Relaxed surfaces of Hf6Ge7Se7 (C2/m)

Miller indices refer to the conventional cell with roughly a = 109.6 Å, b = 3.7 Å, c = 3.7 Å, beta = 89.8°. A slab's termination, or an adsorbate's site, needn't be the most stable one. Unless it was free, the lattice is the bulk crystal's, which may come from another functional.

A (100) slab (14 Ge, 12 Hf and 14 Se atoms), relaxed in r2SCAN+rVV10 with the first 32 atoms held:
40
Lattice="3.7114 0 0 0 3.7196 0 0 0 67.7601" pbc="T T F"
Hf 0 2.531 12.674
Se 1.856 0.67 13.638
Se 0 2.529 15.6
Hf 1.856 0.67 16.559
Ge 0 0.67 18.694
Ge 1.856 2.529 18.693
Hf 0 2.529 20.826
Se 1.856 0.669 21.786
Se 0 2.529 23.751
Hf 1.856 0.669 24.711
Ge 0 0.669 26.844
Ge 1.856 2.529 26.843
Hf 0 2.528 28.976
Se 1.856 0.668 29.936
Se 0 2.528 31.901
Hf 1.856 0.668 32.861
Ge 0 0.667 34.994
Ge 1.856 2.527 34.993
Hf 0 2.527 37.126
Se 1.856 0.667 38.086
Se 0 2.527 40.051
Hf 1.856 0.667 41.011
Ge 0 0.667 43.144
Ge 1.856 2.527 43.143
Hf 0 2.527 45.278
Se 1.856 0.667 46.236
Se 0 2.526 48.199
Hf 1.856 0.666 49.163
Ge 0 0.671 51.294
Ge 1.856 2.528 51.294
Hf 0 2.531 53.444
Se 1.856 0.667 54.337
Se 0 2.529 7.327
Hf 1.856 0.67 8.419
Ge 0 0.67 10.534
Ge 1.856 2.53 10.533
Se 0 2.622 56.355
Ge 1.856 1.108 57.149
Ge 1.856 2.018 59.612
Se 0 0.797 60.66

A (100) slab (14 Ge, 12 Hf and 14 Se atoms), relaxed in r2SCAN+rVV10:
40
Lattice="3.7114 0 0 0 3.7196 0 0 0 67.1894" pbc="T T F"
Ge 0 2.311 7.503
Se 1.856 0.644 8.205
Se 0 2.53 10.124
Hf 1.856 0.665 11.038
Ge 0 0.668 13.184
Ge 1.856 2.525 13.183
Hf 0 2.53 15.317
Se 1.856 0.669 16.279
Se 0 2.529 18.251
Hf 1.856 0.669 19.214
Ge 0 0.669 21.349
Ge 1.856 2.528 21.347
Hf 0 2.528 23.483
Se 1.856 0.668 24.445
Se 0 2.528 26.416
Hf 1.856 0.668 27.378
Ge 0 0.668 29.513
Ge 1.856 2.528 29.512
Hf 0 2.528 31.647
Se 1.856 0.668 32.609
Se 0 2.528 34.58
Hf 1.856 0.668 35.542
Ge 0 0.668 37.677
Ge 1.856 2.528 37.676
Hf 0 2.528 39.811
Se 1.856 0.668 40.774
Se 0 2.528 42.744
Hf 1.856 0.668 43.707
Ge 0 0.668 45.842
Ge 1.856 2.528 45.841
Hf 0 2.527 47.975
Se 1.856 0.668 48.938
Se 0 2.527 50.91
Hf 1.856 0.666 51.873
Ge 0 0.671 54.006
Ge 1.856 2.528 54.005
Hf 0 2.531 56.151
Se 1.856 0.666 57.066
Se 0 2.552 58.984
Ge 1.856 0.885 59.686

A (12 0 -1) slab (56 Ge, 48 Hf and 56 Se atoms), relaxed in r2SCAN+rVV10 with the first 76 atoms held:
160
Lattice="3.7114 0 0 1.8557 59.2078 0 0 0 29.8961" pbc="T T F"
Se 3.711 54.725 11.711
Ge 1.856 25.007 11.849
Se 1.856 39.344 11.995
Se 1.856 4.423 12.074
Ge 1.856 33.959 12.194
Ge 1.856 10.178 12.25
Hf 3.711 14.067 12.326
Se 1.856 48.296 12.34
Hf 1.856 18.731 12.415
Ge 1.856 42.912 12.54
Hf 3.711 23.032 12.66
Se 1.856 57.247 12.686
Hf 1.856 27.685 12.76
Ge 1.856 51.864 12.886
Se 3.711 6.968 12.983
Hf 3.711 31.986 13.004
Hf 1.856 36.638 13.105
Ge 3.711 1.607 13.226
Ge 3.711 16.762 13.229
Hf 3.711 40.939 13.35
Se 3.711 11.4 13.472
Hf 1.856 45.591 13.451
Ge 3.711 25.712 13.57
Hf 3.711 49.891 13.696
Se 3.711 20.33 13.769
Hf 1.856 54.544 13.796
Ge 3.711 34.665 13.915
Hf 3.711 58.845 14.041
Hf 3.711 4.302 14.13
Se 3.711 29.28 14.115
Ge 1.856 8.191 14.205
Ge 3.711 43.617 14.261
Se 1.856 13.946 14.381
Se 3.711 38.233 14.461
Ge 3.711 52.57 14.606
Se 1.856 22.852 14.744
Se 3.711 47.185 14.807
Ge 1.856 17.468 14.946
Ge 1.856 2.314 14.95
Se 1.856 31.804 15.089
Se 3.711 56.138 15.152
Ge 1.856 26.42 15.29
Se 1.856 40.757 15.435
Se 1.856 5.836 15.515
Ge 1.856 35.372 15.635
Ge 1.856 11.591 15.691
Hf 3.711 15.48 15.766
Se 1.856 49.709 15.781
Hf 1.856 20.144 15.855
Ge 1.856 44.325 15.981
Hf 3.711 24.445 16.101
Se 1.856 58.66 16.127
Hf 1.856 29.098 16.2
Ge 1.856 53.277 16.326
Se 3.711 8.381 16.424
Hf 3.711 33.399 16.445
Hf 1.856 38.051 16.546
Ge 3.711 3.02 16.667
Ge 3.711 18.175 16.67
Hf 3.711 42.352 16.791
Se 3.711 12.813 16.913
Hf 1.856 47.004 16.892
Ge 3.711 27.125 17.011
Hf 3.711 51.304 17.136
Se 3.711 21.743 17.21
Hf 1.856 55.957 17.236
Ge 3.711 36.078 17.356
Hf 1.856 1.051 17.482
Hf 3.711 5.715 17.57
Ge 1.856 9.604 17.646
Se 3.711 30.693 17.556
Ge 3.711 45.03 17.702
Se 1.856 15.359 17.822
Se 3.711 39.646 17.902
Ge 3.711 53.983 18.047
Se 1.856 24.265 18.185
Se 1.856 11.878 7.084
Ge 1.856 15.114 7.916
Se 1.856 20.096 7.85
Ge 1.856 9.514 7.952
Ge 1.856 23.845 8.248
Se 1.856 28.993 8.197
Se 1.856 37.935 8.55
Ge 1.856 32.765 8.592
Hf 3.711 12.846 8.778
Ge 1.856 41.701 8.946
Se 1.856 46.868 8.893
Se 3.711 4.757 8.976
Hf 1.856 17.593 9.175
Hf 3.711 21.61 9.2
Se 1.856 55.774 9.195
Ge 1.856 50.622 9.288
Hf 1.856 26.415 9.479
Hf 3.711 30.514 9.537
Ge 3.711 0.26 9.64
Se 3.711 10.087 9.576
Ge 3.711 15.488 9.646
Hf 1.856 35.343 9.819
Hf 3.711 39.448 9.896
Ge 3.711 24.32 9.969
Ge 1.856 6.121 10.128
Hf 1.856 44.285 10.165
Hf 3.711 48.385 10.239
Ge 3.711 33.243 10.312
Se 3.711 19.041 10.435
Hf 1.856 53.209 10.481
Hf 3.711 57.281 10.564
Se 3.711 27.92 10.748
Ge 3.711 42.181 10.662
Hf 3.711 2.802 10.806
Se 1.856 12.603 10.863
Ge 3.711 51.115 11.004
Se 3.711 36.854 11.09
Se 1.856 21.5 11.283
Ge 1.856 0.772 11.354
Se 3.711 45.798 11.437
Ge 1.856 16.082 11.532
Se 1.856 30.423 11.622
Se 3.711 48.566 18.274
Ge 1.856 3.699 18.364
Ge 1.856 19.009 18.542
Se 1.856 33.191 18.46
Se 3.711 57.489 18.613
Se 1.856 42.136 18.806
Ge 1.856 27.874 18.892
Se 1.856 7.179 19.033
Hf 3.711 16.98 19.09
Se 1.856 51.07 19.148
Ge 1.856 36.808 19.234
Hf 1.856 21.708 19.332
Hf 3.711 25.78 19.415
Se 3.711 0.741 19.461
Ge 1.856 45.747 19.585
Hf 1.856 30.605 19.657
Hf 3.711 34.704 19.731
Ge 1.856 13.661 19.768
Ge 1.856 54.67 19.927
Hf 1.856 39.541 20
Hf 3.711 43.647 20.077
Ge 3.711 4.294 20.25
Se 3.711 9.695 20.32
Ge 3.711 19.521 20.256
Hf 1.856 48.476 20.36
Hf 3.711 52.574 20.417
Ge 3.711 28.368 20.608
Hf 1.856 2.189 20.721
Se 3.711 23.215 20.701
Hf 1.856 57.38 20.696
Se 3.711 15.025 20.92
Se 3.711 32.121 21.003
Ge 3.711 37.289 20.95
Hf 3.711 6.936 21.118
Se 3.711 41.054 21.346
Ge 3.711 46.224 21.304
Ge 3.711 55.145 21.648
Se 3.711 49.996 21.7
Ge 1.856 10.268 21.944
Ge 1.856 4.668 21.98
Se 3.711 58.893 22.046
Se 1.856 7.904 22.812

A (12 0 1) slab (56 Ge, 48 Hf and 56 Se atoms), relaxed in r2SCAN+rVV10 with the first 70 atoms held:
160
Lattice="3.7114 0 0 1.8557 59.0761 0 0 0 29.3772" pbc="T T F"
Se 3.711 37.341 11.734
Hf 3.711 3.546 11.921
Se 1.856 13.055 11.945
Ge 3.711 42.726 11.906
Hf 3.711 57.954 12.046
Se 3.711 28.391 12.127
Ge 3.711 33.776 12.298
Hf 1.856 53.655 12.313
Hf 3.711 49.002 12.438
Se 3.711 19.443 12.52
Ge 3.711 24.826 12.691
Hf 1.856 44.703 12.706
Ge 3.711 0.855 12.84
Hf 3.711 40.052 12.831
Se 3.711 6.254 12.965
Se 3.711 10.476 12.964
Ge 3.711 15.875 13.089
Hf 1.856 35.754 13.098
Hf 3.711 31.103 13.223
Ge 1.856 50.98 13.238
Se 1.856 56.363 13.408
Hf 1.856 26.804 13.491
Hf 3.711 22.152 13.616
Ge 1.856 42.03 13.631
Se 1.856 47.415 13.802
Hf 1.856 17.853 13.883
Se 1.856 3.675 13.984
Hf 3.711 13.184 14.007
Ge 1.856 33.08 14.023
Se 1.856 38.465 14.195
Ge 1.856 24.13 14.416
Se 3.711 53.847 14.397
Ge 1.856 0.156 14.567
Se 1.856 29.516 14.587
Ge 1.856 6.275 14.694
Ge 1.856 9.061 14.684
Ge 1.856 15.18 14.81
Se 3.711 44.896 14.79
Se 1.856 20.565 14.98
Ge 3.711 50.282 14.961
Se 3.711 35.947 15.182
Hf 3.711 2.152 15.37
Se 1.856 11.661 15.393
Ge 3.711 41.332 15.354
Hf 3.711 56.559 15.495
Se 3.711 26.997 15.575
Ge 3.711 32.382 15.747
Hf 1.856 52.26 15.762
Hf 3.711 47.608 15.886
Se 3.711 18.049 15.969
Ge 3.711 23.432 16.139
Hf 1.856 43.309 16.154
Hf 3.711 38.658 16.279
Ge 1.856 58.537 16.288
Se 3.711 4.86 16.414
Se 3.711 9.082 16.412
Ge 3.711 14.481 16.537
Hf 1.856 34.359 16.546
Hf 3.711 29.709 16.672
Ge 1.856 49.586 16.686
Hf 1.856 25.41 16.939
Se 1.856 54.969 16.857
Hf 3.711 20.757 17.064
Ge 1.856 40.636 17.079
Hf 1.856 16.458 17.331
Se 1.856 46.021 17.251
Se 1.856 2.28 17.432
Hf 3.711 11.79 17.456
Ge 1.856 31.686 17.471
Se 1.856 37.071 17.643
Ge 1.856 2.644 7.508
Se 3.711 56.572 7.483
Ge 1.856 12.433 7.663
Se 3.711 47.675 7.884
Ge 3.711 52.831 7.915
Se 3.711 38.731 8.282
Ge 3.711 43.903 8.297
Se 3.711 7.26 8.373
Se 1.856 14.781 8.417
Hf 3.711 4.544 8.586
Se 3.711 29.798 8.674
Ge 3.711 34.967 8.697
Hf 3.711 59.059 8.744
Hf 1.856 55.049 8.855
Se 3.711 20.978 9.042
Ge 3.711 26.043 9.088
Hf 1.856 46.158 9.23
Hf 3.711 50.259 9.157
Ge 3.711 1.999 9.255
Se 3.711 11.916 9.324
Hf 3.711 41.33 9.538
Ge 3.711 17.394 9.627
Hf 1.856 37.225 9.636
Ge 1.856 52.353 9.638
Hf 3.711 32.387 9.93
Hf 1.856 28.285 10.028
Ge 1.856 43.433 10.019
Ge 1.856 7.569 10.128
Se 1.856 57.633 10.059
Hf 3.711 23.45 10.317
Se 1.856 4.962 10.448
Hf 3.711 14.638 10.387
Hf 1.856 19.446 10.434
Ge 1.856 34.495 10.416
Se 1.856 48.759 10.428
Ge 1.856 25.56 10.804
Se 1.856 39.826 10.817
Se 3.711 55.182 10.929
Ge 1.856 1.511 11.123
Ge 1.856 10.564 11.204
Se 1.856 30.882 11.21
Ge 1.856 16.678 11.27
Se 3.711 46.26 11.315
Ge 3.711 51.669 11.535
Se 1.856 21.966 11.622
Ge 1.856 22.743 17.842
Se 3.711 52.446 17.755
Se 1.856 28.152 18.062
Ge 3.711 57.734 18.107
Ge 1.856 4.772 18.173
Se 3.711 43.53 18.168
Ge 1.856 13.825 18.254
Se 1.856 19.23 18.448
Se 3.711 34.586 18.561
Ge 3.711 48.852 18.573
Se 1.856 10.374 18.929
Se 3.711 25.653 18.949
Hf 3.711 54.966 18.943
Hf 3.711 0.698 18.991
Ge 3.711 39.916 18.961
Hf 1.856 50.962 19.06
Ge 1.856 7.767 19.249
Se 3.711 16.778 19.319
Hf 3.711 46.127 19.349
Ge 3.711 30.979 19.358
Hf 1.856 42.025 19.447
Ge 3.711 22.059 19.739
Hf 3.711 37.187 19.741
Hf 1.856 33.082 19.839
Ge 1.856 57.018 19.75
Se 3.711 3.42 20.053
Ge 3.711 13.337 20.123
Hf 3.711 28.254 20.147
Hf 1.856 24.153 20.22
Ge 1.856 48.369 20.289
Se 1.856 53.434 20.336
Hf 3.711 19.363 20.523
Hf 1.856 15.353 20.634
Ge 1.856 39.445 20.68
Se 1.856 44.614 20.703
Hf 3.711 10.791 20.791
Se 1.856 0.555 20.96
Se 3.711 8.076 21.004
Ge 1.856 30.509 21.08
Se 1.856 35.681 21.095
Ge 1.856 21.581 21.462
Se 1.856 26.737 21.493
Ge 1.856 2.903 21.714
Ge 1.856 12.692 21.869
Se 1.856 17.84 21.895
